Relaxed structures from a DFT study of these cases:
- MoOF4 adsorbed on a full inhibitor layer of aniline (bound by aniline → C6H6N* + ½ H2; 4.5 per nm²) on bare TiN(100)
- the reaction MoOF4 → MoOF3* + F* at a full inhibitor layer of aniline (bound by aniline → C6H6N* + ½ H2; 4.5 per nm²) on bare TiN(100)
- the reaction [C6H6N]* + MoOF4 → F* + [C6H6N]MoOF3* at a full inhibitor layer of aniline (bound by aniline → C6H6N* + ½ H2; 4.5 per nm²) on bare TiN(100)
- MoOF4 adsorbed on a full inhibitor layer of aniline (bound by aniline → C6H6N* + ½ H2; 4.5 per nm²), less one molecule per cell, on bare TiN(100)
- the reaction MoOF4 → MoOF3* + F* at a full inhibitor layer of aniline (bound by aniline → C6H6N* + ½ H2; 4.5 per nm²), less one molecule per cell, on bare TiN(100)

They can include metastable forms and reference structures, such as a clean host or a free molecule. Learned potentials proposed many of the starting structures, and made any amorphous part.

A slab (C48F4H48MoN88OTi80), relaxed in r2SCAN+rVV10 with the first 80 atoms held:
270
Lattice="13.3585 0 0 0 13.3585 0 0 0 30" pbc="T T F"
N 0 0 6
N 6.679 0 6
Ti 4.676 0.668 6
Ti 11.355 0.668 6
N 2.672 1.336 6
N 9.351 1.336 6
Ti 0.668 2.004 6
Ti 7.347 2.004 6
N 5.343 2.672 6
N 12.023 2.672 6
Ti 3.34 3.34 6
Ti 10.019 3.34 6
N 1.336 4.008 6
N 8.015 4.008 6
Ti 6.011 4.676 6
Ti 12.691 4.676 6
N 4.008 5.343 6
N 10.687 5.343 6
Ti 2.004 6.011 6
Ti 8.683 6.011 6
N 0 6.679 6
N 6.679 6.679 6
Ti 4.676 7.347 6
Ti 11.355 7.347 6
N 2.672 8.015 6
N 9.351 8.015 6
Ti 0.668 8.683 6
Ti 7.347 8.683 6
N 5.343 9.351 6
N 12.023 9.351 6
Ti 3.34 10.019 6
Ti 10.019 10.019 6
N 1.336 10.687 6
N 8.015 10.687 6
Ti 6.011 11.355 6
Ti 12.691 11.355 6
N 4.008 12.023 6
N 10.687 12.023 6
Ti 2.004 12.691 6
Ti 8.683 12.691 6
Ti 0 0 8.112
Ti 6.679 0 8.112
N 4.676 0.668 8.112
N 11.355 0.668 8.112
Ti 2.672 1.336 8.112
Ti 9.351 1.336 8.112
N 0.668 2.004 8.112
N 7.347 2.004 8.112
Ti 5.343 2.672 8.112
Ti 12.023 2.672 8.112
N 3.34 3.34 8.112
N 10.019 3.34 8.112
Ti 1.336 4.008 8.112
Ti 8.015 4.008 8.112
N 6.011 4.676 8.112
N 12.691 4.676 8.112
Ti 4.008 5.343 8.112
Ti 10.687 5.343 8.112
N 2.004 6.011 8.112
N 8.683 6.011 8.112
Ti 0 6.679 8.112
Ti 6.679 6.679 8.112
N 4.676 7.347 8.112
N 11.355 7.347 8.112
Ti 2.672 8.015 8.112
Ti 9.351 8.015 8.112
N 0.668 8.683 8.112
N 7.347 8.683 8.112
Ti 5.343 9.351 8.112
Ti 12.023 9.351 8.112
N 3.34 10.019 8.112
N 10.019 10.019 8.112
Ti 1.336 10.687 8.112
Ti 8.015 10.687 8.112
N 6.011 11.355 8.112
N 12.691 11.355 8.112
Ti 4.008 12.023 8.112
Ti 10.687 12.023 8.112
N 2.004 12.691 8.112
N 8.683 12.691 8.112
Ti 4.7 0.654 10.221
Ti 11.38 0.654 10.207
N 2.683 1.336 10.234
N 9.356 1.328 10.232
Ti 0.675 2.005 10.228
Ti 7.346 1.992 10.222
N 5.337 2.677 10.244
N 12.017 2.676 10.239
Ti 3.327 3.387 10.221
Ti 9.99 3.372 10.213
N 8.009 4 10.243
Ti 6.034 4.678 10.222
Ti 12.729 4.689 10.235
N 10.686 5.339 10.243
Ti 1.986 5.992 10.244
Ti 8.657 6.013 10.215
Ti 4.68 7.302 10.214
N 2.673 8.009 10.24
N 9.354 8.012 10.244
Ti 0.657 8.677 10.244
Ti 7.359 8.706 10.211
N 5.335 9.354 10.245
Ti 3.305 10.037 10.218
Ti 10.002 10.015 10.221
N 8.017 10.683 10.25
Ti 6.054 11.383 10.218
Ti 12.737 11.357 10.22
N 4.006 12.025 10.244
N 10.683 12.021 10.244
Ti 1.96 12.682 10.218
Ti 8.63 12.668 10.215
N 6.676 0.009 10.257
N 13.356 0.007 10.255
N 1.337 4.001 10.263
N 4.009 5.344 10.259
N 0.003 6.68 10.276
N 6.677 6.689 10.261
Ti 11.362 7.333 10.302
N 12.02 9.357 10.256
N 1.338 10.681 10.255
Ti 2.678 1.332 12.22
Ti 9.356 1.352 12.212
Ti 5.348 2.671 12.238
Ti 12.029 2.663 12.222
Ti 2.666 8.038 12.222
Ti 5.344 9.358 12.21
Ti 4.005 12.029 12.233
Ti 10.663 12.028 12.219
N 4.65 0.669 12.326
N 11.314 0.667 12.299
N 0.668 1.996 12.315
N 7.346 1.992 12.321
N 3.37 3.325 12.309
N 10.017 3.302 12.323
N 6.023 4.659 12.294
Ti 10.644 5.273 12.317
N 1.993 6.01 12.342
N 8.661 6.006 12.251
N 11.357 7.332 12.343
N 4.668 7.382 12.304
N 0.681 8.685 12.343
N 7.331 8.72 12.307
Ti 12.076 9.435 12.33
N 3.363 10.014 12.338
N 10.028 10.031 12.285
N 5.998 11.369 12.324
N 12.686 11.38 12.35
N 2.016 12.703 12.32
N 8.695 12.686 12.329
N 12.691 4.648 12.362
Ti 9.333 8.045 12.355
Ti 8.018 3.984 12.541
Ti 4.019 5.359 12.505
Ti 13.35 6.604 12.502
Ti 6.687 6.666 12.456
Ti 1.387 10.695 12.532
Ti 13.311 13.355 12.521
Ti 6.649 0.01 12.552
Ti 1.373 3.959 12.556
Ti 8.013 10.685 12.623
H 2.242 1.153 14.287
O 10.587 5.559 14.347
F 6.798 6.652 14.272
F 9.233 8.064 14.33
F 11.922 9.188 14.285
N 4.235 5.639 14.437
Mo 11.082 7.23 14.403
N 6.62 0.19 14.514
N 13.187 0.27 14.477
H 9.178 1.538 14.455
H 4.581 3.009 14.533
N 1.603 3.809 14.495
N 8.127 4.031 14.474
H 2.354 8.22 14.465
N 1.468 10.774 14.494
N 8.116 10.827 14.549
H 5.058 11.372 14.496
H 4.283 6.632 14.642
H 0.251 1.166 14.706
N 13.128 6.725 14.721
H 11.917 11.301 14.688
H 8.37 11.808 14.675
H 7.107 1.031 14.819
H 7.719 4.914 14.79
H 1.13 11.681 14.808
H 1.455 4.735 14.891
H 0.233 7.616 14.922
H 12.396 4.156 15.092
H 6.943 8.503 15.165
C 2.402 1.623 15.254
C 9.26 2.079 15.396
C 4.966 3.547 15.397
C 2.324 8.699 15.442
C 2.038 2.963 15.486
C 8.738 3.381 15.511
C 4.792 4.935 15.471
C 5.308 11.741 15.486
C 1.816 10.007 15.57
C 12.07 11.809 15.629
C 6.145 12.86 15.613
C 12.724 13.051 15.641
C 8.058 10.225 15.799
C 12.642 4.674 16.008
C 13.089 5.997 15.955
C 7.419 8.996 15.999
H 3.089 13.115 16.046
F 10.959 7.78 16.214
C 2.824 0.782 16.274
H 10.166 0.395 16.361
H 5.491 1.761 16.407
H 3.06 6.942 16.409
C 9.781 1.4 16.488
C 5.45 2.835 16.472
C 2.731 7.964 16.544
H 4.314 10.126 16.46
C 4.898 11.024 16.596
C 5.197 5.577 16.657
H 5.126 6.656 16.713
C 2.144 3.415 16.819
C 8.839 3.995 16.776
H 11.272 10.188 16.763
C 11.724 11.171 16.809
H 9.105 11.823 16.781
C 12.959 0.305 16.889
H 0.111 1.26 16.922
H 8.485 5.015 16.881
C 1.688 10.508 16.884
C 8.639 10.853 16.909
C 6.525 13.237 16.917
H 7.215 0.705 17.044
H 1.901 4.449 17.037
H 1.276 11.501 17.023
H 0.247 7.716 17.129
H 12.131 3.017 17.243
C 12.491 4.036 17.227
C 13.35 6.666 17.154
C 7.449 8.382 17.238
H 6.996 7.405 17.352
C 2.895 1.248 17.579
C 9.802 2.002 17.74
C 5.8 3.471 17.656
C 5.679 4.854 17.735
C 2.552 2.574 17.836
C 2.654 8.503 17.823
C 9.34 3.312 17.866
C 5.248 11.434 17.877
C 2.104 9.773 17.979
C 11.965 11.784 18.037
C 6.063 12.55 18.025
C 12.576 13.036 18.063
C 8.645 10.245 18.153
C 8.066 8.995 18.325
H 3.226 0.59 18.372
C 12.777 4.698 18.416
C 13.21 6.016 18.372
H 6.166 2.895 18.497
H 10.199 1.466 18.592
H 5.971 5.379 18.639
H 2.97 7.92 18.679
H 4.922 10.865 18.739
H 2.617 2.967 18.845
H 9.384 3.812 18.827
H 12.778 0.166 19.01
H 2.001 10.204 18.969
H 9.112 10.754 18.989
H 11.696 11.283 18.958
H 6.381 12.867 19.012
H 0.053 6.561 19.287
H 8.09 8.505 19.291
H 12.652 4.19 19.365

A slab (C48F4H48MoN88OTi80), relaxed in r2SCAN+rVV10 with the first 80 atoms held:
270
Lattice="13.3585 0 0 0 13.3585 0 0 0 30" pbc="T T F"
N 0 0 6
N 6.679 0 6
Ti 4.676 0.668 6
Ti 11.355 0.668 6
N 2.672 1.336 6
N 9.351 1.336 6
Ti 0.668 2.004 6
Ti 7.347 2.004 6
N 5.343 2.672 6
N 12.023 2.672 6
Ti 3.34 3.34 6
Ti 10.019 3.34 6
N 1.336 4.008 6
N 8.015 4.008 6
Ti 6.011 4.676 6
Ti 12.691 4.676 6
N 4.008 5.343 6
N 10.687 5.343 6
Ti 2.004 6.011 6
Ti 8.683 6.011 6
N 0 6.679 6
N 6.679 6.679 6
Ti 4.676 7.347 6
Ti 11.355 7.347 6
N 2.672 8.015 6
N 9.351 8.015 6
Ti 0.668 8.683 6
Ti 7.347 8.683 6
N 5.343 9.351 6
N 12.023 9.351 6
Ti 3.34 10.019 6
Ti 10.019 10.019 6
N 1.336 10.687 6
N 8.015 10.687 6
Ti 6.011 11.355 6
Ti 12.691 11.355 6
N 4.008 12.023 6
N 10.687 12.023 6
Ti 2.004 12.691 6
Ti 8.683 12.691 6
Ti 0 0 8.112
Ti 6.679 0 8.112
N 4.676 0.668 8.112
N 11.355 0.668 8.112
Ti 2.672 1.336 8.112
Ti 9.351 1.336 8.112
N 0.668 2.004 8.112
N 7.347 2.004 8.112
Ti 5.343 2.672 8.112
Ti 12.023 2.672 8.112
N 3.34 3.34 8.112
N 10.019 3.34 8.112
Ti 1.336 4.008 8.112
Ti 8.015 4.008 8.112
N 6.011 4.676 8.112
N 12.691 4.676 8.112
Ti 4.008 5.343 8.112
Ti 10.687 5.343 8.112
N 2.004 6.011 8.112
N 8.683 6.011 8.112
Ti 0 6.679 8.112
Ti 6.679 6.679 8.112
N 4.676 7.347 8.112
N 11.355 7.347 8.112
Ti 2.672 8.015 8.112
Ti 9.351 8.015 8.112
N 0.668 8.683 8.112
N 7.347 8.683 8.112
Ti 5.343 9.351 8.112
Ti 12.023 9.351 8.112
N 3.34 10.019 8.112
N 10.019 10.019 8.112
Ti 1.336 10.687 8.112
Ti 8.015 10.687 8.112
N 6.011 11.355 8.112
N 12.691 11.355 8.112
Ti 4.008 12.023 8.112
Ti 10.687 12.023 8.112
N 2.004 12.691 8.112
N 8.683 12.691 8.112
Ti 4.707 0.648 10.216
Ti 11.393 0.664 10.213
N 2.677 1.329 10.239
N 9.359 1.329 10.233
Ti 0.661 2.002 10.231
Ti 7.349 2.008 10.216
N 5.341 2.678 10.237
N 12.018 2.673 10.244
Ti 3.324 3.351 10.238
Ti 10.01 3.37 10.22
N 8.024 4.006 10.248
Ti 6.055 4.693 10.224
Ti 12.701 4.664 10.226
N 4.01 5.344 10.241
Ti 1.979 6.006 10.225
Ti 8.66 6.005 10.238
Ti 4.711 7.333 10.214
Ti 11.36 7.344 10.231
N 2.673 8.014 10.236
Ti 0.646 8.715 10.216
N 5.34 9.359 10.241
N 12.014 9.353 10.248
Ti 3.317 10.031 10.222
Ti 10.016 10.015 10.236
Ti 12.722 11.344 10.233
Ti 6.046 11.365 10.228
N 4.004 12.024 10.249
N 10.684 12.023 10.244
Ti 1.956 12.681 10.225
Ti 8.634 12.671 10.217
N 6.679 0.005 10.26
N 1.336 4.003 10.254
N 10.685 5.35 10.264
N 6.685 6.687 10.263
N 13.355 6.685 10.25
N 9.351 8.009 10.252
Ti 7.351 8.686 10.256
N 1.339 10.686 10.259
N 8.017 10.678 10.261
N 13.356 13.355 10.258
Ti 2.676 1.348 12.223
Ti 9.348 1.338 12.209
Ti 5.346 2.668 12.225
Ti 3.992 5.34 12.232
Ti 2.681 8.017 12.218
Ti 5.345 9.346 12.23
Ti 4.006 12.03 12.24
Ti 10.682 12.025 12.222
N 4.643 0.668 12.317
N 11.326 0.662 12.309
N 0.682 1.988 12.315
N 7.364 2.016 12.293
Ti 12.03 2.644 12.309
N 10.033 3.315 12.294
N 6.014 4.675 12.314
N 12.703 4.665 12.278
N 2.022 6.022 12.344
N 8.686 6.016 12.33
Ti 0.005 6.693 12.348
N 11.332 7.349 12.287
N 4.651 7.352 12.319
Ti 9.346 8.015 12.269
N 0.684 8.683 12.304
N 3.361 10.011 12.339
N 10.021 10.028 12.319
N 5.991 11.367 12.345
N 12.679 11.368 12.333
N 2.014 12.693 12.337
N 8.697 12.703 12.333
N 3.352 3.336 12.383
Ti 1.356 4.023 12.385
Ti 10.698 5.346 12.385
N 7.339 8.679 12.376
Ti 6.645 0.037 12.542
Ti 8.06 3.992 12.526
Ti 12.008 9.328 12.498
Ti 1.373 10.672 12.517
Ti 7.997 10.721 12.53
Ti 13.33 13.338 12.541
Ti 6.636 6.639 12.559
F 12.203 2.838 14.304
F 13.258 6.472 14.26
H 9.478 1.618 14.437
H 1.971 1.785 14.413
H 5.093 4.292 14.39
O 10.99 5.279 14.424
H 2.15 8.087 14.389
H 9.377 8.78 14.401
N 12.038 9.111 14.421
N 13.174 0.133 14.492
N 6.567 0.477 14.457
N 8.213 4.023 14.458
N 6.443 6.602 14.534
H 5.868 9.321 14.498
N 1.418 10.684 14.503
N 8.04 10.888 14.496
N 1.125 4.283 14.642
H 0.238 1.029 14.72
H 7.227 1.219 14.682
H 11.592 11.338 14.668
H 4.77 11.868 14.709
H 7.918 4.953 14.757
H 1.47 5.231 14.797
H 12.97 9.318 14.772
H 8.772 11.531 14.791
H 1.092 11.593 14.834
H 6.79 7.495 14.878
Mo 12.402 4.642 15.217
C 9.903 8.303 15.231
C 9.217 2.019 15.416
C 1.995 2.134 15.439
C 5.226 4.667 15.398
C 2.097 8.513 15.387
C 11.279 8.528 15.396
C 8.642 3.294 15.536
C 6.198 9.65 15.48
C 5.86 0.152 15.587
C 5.903 5.886 15.59
C 1.67 9.844 15.559
C 7.321 10.486 15.589
C 11.697 11.902 15.589
C 4.923 12.467 15.605
C 12.505 13.05 15.611
C 1.614 3.45 15.693
H 8.099 7.622 16.127
H 2.615 0.25 16.223
H 4.349 2.933 16.277
H 2.706 6.666 16.281
C 9.158 7.744 16.256
H 9.945 0.268 16.388
C 2.346 1.269 16.458
C 9.526 1.254 16.526
C 4.817 3.889 16.468
C 2.351 7.676 16.461
H 4.607 8.626 16.464
F 11.823 3.558 16.608
F 12.972 5.762 16.605
C 11.852 8.194 16.637
C 5.482 9.248 16.593
H 10.523 10.514 16.717
C 12.64 0.37 16.841
C 6.094 0.844 16.793
H 6.787 1.676 16.795
C 8.484 3.799 16.842
H 12.911 8.363 16.78
H 3.627 11.25 16.78
C 11.128 11.41 16.757
C 4.308 12.089 16.785
H 13.172 1.31 16.872
C 6.07 6.304 16.927
C 1.464 10.271 16.892
C 7.676 10.91 16.886
C 1.672 3.9 17.021
H 8.075 4.794 16.962
H 8.505 11.599 16.999
H 6.569 7.235 17.14
H 1.087 11.275 17.063
H 1.421 4.925 17.25
C 9.739 7.395 17.466
C 11.096 7.64 17.651
C 2.328 1.707 17.776
C 9.314 1.753 17.805
C 5.018 4.31 17.777
C 2.176 8.129 17.763
C 5.883 9.63 17.866
C 5.476 0.456 17.967
C 2.002 3.028 18.046
C 8.812 3.042 17.95
C 5.626 5.539 17.992
C 1.719 9.431 17.962
C 6.982 10.474 17.998
C 11.341 12.043 17.977
C 4.588 12.744 17.977
C 12.091 13.216 18.002
H 9.136 6.961 18.256
H 2.572 1.021 18.575
H 4.704 3.687 18.604
H 11.578 7.377 18.585
H 2.378 7.475 18.603
H 9.555 1.147 18.669
H 5.322 9.302 18.733
H 12.231 0.399 18.931
H 5.701 0.994 18.883
H 8.665 3.463 18.939
H 10.91 11.637 18.884
H 4.127 12.411 18.9
H 5.788 5.903 19.001
H 1.544 9.797 18.969
H 7.288 10.82 18.979
H 2.009 3.395 19.065

A slab (C48F4H48MoN88OTi80, net moment 2 μB), relaxed in r2SCAN+rVV10 with the first 80 atoms held:
270
Lattice="13.3585 0 0 0 13.3585 0 0 0 30" pbc="T T F"
N 0 0 6
N 6.679 0 6
Ti 4.676 0.668 6
Ti 11.355 0.668 6
N 2.672 1.336 6
N 9.351 1.336 6
Ti 0.668 2.004 6
Ti 7.347 2.004 6
N 5.343 2.672 6
N 12.023 2.672 6
Ti 3.34 3.34 6
Ti 10.019 3.34 6
N 1.336 4.008 6
N 8.015 4.008 6
Ti 6.011 4.676 6
Ti 12.691 4.676 6
N 4.008 5.343 6
N 10.687 5.343 6
Ti 2.004 6.011 6
Ti 8.683 6.011 6
N 0 6.679 6
N 6.679 6.679 6
Ti 4.676 7.347 6
Ti 11.355 7.347 6
N 2.672 8.015 6
N 9.351 8.015 6
Ti 0.668 8.683 6
Ti 7.347 8.683 6
N 5.343 9.351 6
N 12.023 9.351 6
Ti 3.34 10.019 6
Ti 10.019 10.019 6
N 1.336 10.687 6
N 8.015 10.687 6
Ti 6.011 11.355 6
Ti 12.691 11.355 6
N 4.008 12.023 6
N 10.687 12.023 6
Ti 2.004 12.691 6
Ti 8.683 12.691 6
Ti 0 0 8.112
Ti 6.679 0 8.112
N 4.676 0.668 8.112
N 11.355 0.668 8.112
Ti 2.672 1.336 8.112
Ti 9.351 1.336 8.112
N 0.668 2.004 8.112
N 7.347 2.004 8.112
Ti 5.343 2.672 8.112
Ti 12.023 2.672 8.112
N 3.34 3.34 8.112
N 10.019 3.34 8.112
Ti 1.336 4.008 8.112
Ti 8.015 4.008 8.112
N 6.011 4.676 8.112
N 12.691 4.676 8.112
Ti 4.008 5.343 8.112
Ti 10.687 5.343 8.112
N 2.004 6.011 8.112
N 8.683 6.011 8.112
Ti 0 6.679 8.112
Ti 6.679 6.679 8.112
N 4.676 7.347 8.112
N 11.355 7.347 8.112
Ti 2.672 8.015 8.112
Ti 9.351 8.015 8.112
N 0.668 8.683 8.112
N 7.347 8.683 8.112
Ti 5.343 9.351 8.112
Ti 12.023 9.351 8.112
N 3.34 10.019 8.112
N 10.019 10.019 8.112
Ti 1.336 10.687 8.112
Ti 8.015 10.687 8.112
N 6.011 11.355 8.112
N 12.691 11.355 8.112
Ti 4.008 12.023 8.112
Ti 10.687 12.023 8.112
N 2.004 12.691 8.112
N 8.683 12.691 8.112
Ti 4.706 0.648 10.218
Ti 11.392 0.666 10.211
N 2.675 1.33 10.239
N 9.359 1.331 10.237
Ti 0.661 2.007 10.23
Ti 7.347 2.006 10.217
N 5.343 2.678 10.236
N 12.018 2.674 10.249
Ti 3.325 3.349 10.237
Ti 10.017 3.382 10.212
N 8.024 4.005 10.248
Ti 6.055 4.696 10.224
Ti 12.686 4.67 10.226
N 4.01 5.344 10.239
Ti 1.978 6.003 10.226
Ti 8.674 6.003 10.245
Ti 4.709 7.334 10.213
Ti 11.356 7.33 10.234
N 2.672 8.013 10.237
Ti 0.644 8.716 10.218
N 5.34 9.359 10.24
Ti 3.317 10.031 10.223
Ti 10.018 10.013 10.238
Ti 12.722 11.346 10.232
Ti 6.047 11.365 10.229
N 4.004 12.024 10.249
N 10.684 12.023 10.244
Ti 1.956 12.683 10.225
Ti 8.634 12.668 10.215
N 6.679 0.005 10.259
N 13.355 -0.001 10.258
N 1.332 4.005 10.26
N 10.683 5.349 10.255
N 6.689 6.686 10.264
N 13.356 6.685 10.254
N 9.352 8.008 10.253
Ti 7.35 8.682 10.257
N 12.013 9.349 10.251
N 1.339 10.686 10.259
N 8.018 10.676 10.261
Ti 2.68 1.349 12.225
Ti 9.346 1.326 12.209
Ti 5.344 2.669 12.224
N 12.695 4.676 12.248
Ti 3.991 5.341 12.228
Ti 2.682 8.019 12.221
Ti 5.346 9.346 12.229
Ti 4.006 12.029 12.239
Ti 10.683 12.022 12.219
N 4.644 0.668 12.322
N 11.322 0.667 12.302
N 0.679 1.995 12.311
N 7.364 2.013 12.292
Ti 12.018 2.661 12.349
N 10.032 3.317 12.272
N 6.015 4.676 12.312
N 2.023 6.02 12.341
N 8.692 6.014 12.334
N 11.335 7.339 12.286
N 4.651 7.353 12.315
Ti 9.348 8.012 12.272
N 0.684 8.684 12.302
N 3.36 10.011 12.339
N 10.022 10.026 12.317
N 5.992 11.366 12.348
N 12.678 11.37 12.335
N 2.015 12.695 12.333
N 8.698 12.702 12.334
N 3.351 3.338 12.38
Ti 1.361 4.015 12.402
Ti 0.004 6.685 12.363
N 7.339 8.676 12.377
Ti 8.061 3.99 12.513
Ti 12.012 9.334 12.502
Ti 1.371 10.678 12.518
Ti 8 10.717 12.533
Ti 13.328 13.347 12.541
Ti 6.645 0.037 12.551
Ti 10.701 5.345 12.627
Ti 6.63 6.638 12.569
F 12.159 2.86 14.265
F 13.32 6.472 14.268
H 9.546 1.626 14.414
H 1.984 1.717 14.373
N 8.236 4.016 14.444
H 5.12 4.246 14.397
O 11.022 5.237 14.41
H 2.079 8.09 14.386
H 9.364 8.722 14.376
N 12.024 9.121 14.421
N 13.167 0.164 14.483
N 6.594 0.471 14.464
N 6.413 6.592 14.533
H 5.836 9.362 14.5
N 1.418 10.701 14.499
N 8.057 10.861 14.498
H 0.172 1.091 14.689
H 7.258 1.215 14.672
N 1.205 4.244 14.658
H 11.632 11.342 14.686
H 7.941 4.943 14.751
H 1.603 5.174 14.802
H 12.944 9.352 14.788
H 8.805 11.483 14.797
H 1.106 11.614 14.831
H 4.786 11.877 14.762
H 6.7 7.508 14.875
C 9.904 8.227 15.187
Mo 12.557 4.683 15.345
C 9.275 2.021 15.393
C 2.057 2.061 15.398
C 5.268 4.614 15.404
C 2.082 8.526 15.381
C 11.268 8.503 15.379
C 8.686 3.29 15.516
C 6.204 9.639 15.485
C 5.926 0.137 15.617
C 5.91 5.851 15.593
C 1.681 9.865 15.556
C 7.35 10.444 15.594
C 11.752 11.9 15.608
C 12.537 13.062 15.618
C 1.712 3.38 15.679
C 4.985 12.459 15.66
H 8.134 7.381 16.01
H 2.617 0.143 16.144
C 9.177 7.583 16.174
H 4.449 2.854 16.289
H 2.659 6.669 16.276
H 10.026 0.279 16.364
C 2.392 1.167 16.4
C 9.6 1.262 16.502
C 4.898 3.82 16.476
C 2.341 7.691 16.455
H 4.603 8.634 16.471
C 11.837 8.165 16.619
C 5.496 9.229 16.599
F 12.011 3.498 16.702
F 13.183 5.843 16.714
C 12.685 0.386 16.843
C 6.208 0.819 16.818
H 6.904 1.647 16.801
C 8.532 3.794 16.822
H 12.885 8.378 16.784
H 10.621 10.493 16.755
C 11.209 11.399 16.785
H 13.192 1.34 16.863
H 8.106 4.781 16.942
C 6.085 6.271 16.928
C 1.508 10.303 16.888
C 7.739 10.824 16.894
H 3.707 11.256 16.869
C 4.401 12.083 16.857
C 1.795 3.804 17.012
H 8.588 11.488 17.01
H 6.566 7.214 17.134
H 1.15 11.315 17.061
H 1.556 4.827 17.262
C 9.758 7.225 17.381
C 11.094 7.543 17.602
C 2.402 1.582 17.724
C 9.395 1.762 17.781
C 5.107 4.242 17.784
C 2.201 8.155 17.758
C 8.881 3.045 17.929
C 5.927 9.57 17.874
C 5.625 0.433 18.009
C 2.115 2.907 18.019
C 5.68 5.488 17.996
C 1.769 9.465 17.959
C 7.051 10.38 18.007
C 11.429 12.039 18
C 4.726 12.73 18.042
C 12.162 13.224 18.013
H 9.171 6.725 18.142
H 2.63 0.876 18.51
H 11.575 7.275 18.535
H 9.652 1.161 18.644
H 4.822 3.607 18.612
H 2.401 7.5 18.596
H 5.372 9.237 18.743
H 12.306 0.411 18.939
H 5.884 0.963 18.92
H 8.738 3.466 18.918
H 11.018 11.629 18.914
H 2.136 3.255 19.045
H 5.847 5.852 19.005
H 1.621 9.838 18.966
H 7.383 10.694 18.991
H 4.289 12.399 18.977
